Relaxed point defects in Ca8Te9Sn2 (R-3m)

Each is one defect in a periodic cell, named by the atoms that it adds and removes. Nearby atoms may have rearranged, and its site needn't be the most stable one. Unless it was free, the lattice is the bulk crystal's, which may come from another functional.

One Ca vacancy (Ca31Sn8Te36), relaxed in r2SCAN:
75
Lattice="9.1044 0 0 -4.5522 7.8846 0 18.2087 -10.5128 34.4256" pbc="T T T"
Te 4.552 0 0.003
Te 9.104 0 0.004
Te -2.276 3.942 0.003
Te 2.276 3.942 0.003
Ca 2.276 1.314 1.794
Ca 6.828 1.314 1.794
Ca 0 5.256 1.794
Ca 4.552 5.256 1.794
Te 0 2.629 3.654
Te 4.552 2.628 3.653
Te -2.276 6.57 3.654
Te 2.276 6.57 3.654
Ca 4.552 0.002 5.445
Ca 9.104 0 5.446
Ca 2.278 3.941 5.445
Ca 6.827 3.941 5.445
Te 2.275 1.314 7.304
Te 6.829 1.314 7.304
Te 0 5.256 7.304
Te 4.552 5.257 7.304
Ca 6.823 -1.317 9.095
Ca 11.386 -1.317 9.095
Ca 4.552 2.628 9.097
Ca 9.104 2.635 9.095
Te 9.104 0 10.939
Te 4.552 0.006 10.96
Te 2.281 3.939 10.96
Te 6.823 3.939 10.96
Ca 9.104 -2.608 12.728
Ca 6.846 1.304 12.728
Ca 11.363 1.304 12.728
Ca 13.657 -2.628 12.786
Te 6.844 -1.305 14.594
Te 11.365 -1.305 14.594
Te 9.104 2.611 14.594
Te 4.552 2.628 14.715
Sn 11.401 -3.93 16.466
Sn 15.912 -3.93 16.466
Sn 13.657 -0.024 16.466
Sn 9.104 0 16.978
Sn 9.104 -2.699 17.81
Sn 6.767 1.349 17.81
Sn 11.442 1.349 17.81
Sn 13.657 -2.628 18.34
Te 18.209 -5.256 19.797
Te 13.657 -5.146 19.761
Te 11.476 -1.369 19.761
Te 15.837 -1.369 19.761
Ca 11.33 -3.971 21.83
Ca 15.983 -3.971 21.83
Ca 13.657 0.058 21.83
Te 15.924 -6.575 23.471
Te 20.493 -6.575 23.471
Te 13.657 -2.628 23.47
Te 18.209 -2.619 23.471
Ca 13.657 -5.301 25.268
Ca 18.209 -5.256 25.261
Ca 11.341 -1.292 25.268
Ca 15.972 -1.292 25.268
Te 18.209 -7.895 27.121
Te 22.761 -7.885 27.141
Te 15.923 -3.937 27.121
Te 20.494 -3.937 27.121
Ca 15.942 -6.565 28.919
Ca 20.475 -6.565 28.919
Ca 13.657 -2.628 28.916
Ca 18.209 -2.639 28.919
Te 20.486 -9.198 30.777
Te 25.036 -9.198 30.777
Te 18.209 -5.256 30.78
Te 22.761 -5.258 30.777
Ca 18.209 -7.888 32.569
Ca 22.761 -7.885 32.568
Ca 15.93 -3.941 32.569
Ca 20.487 -3.941 32.569
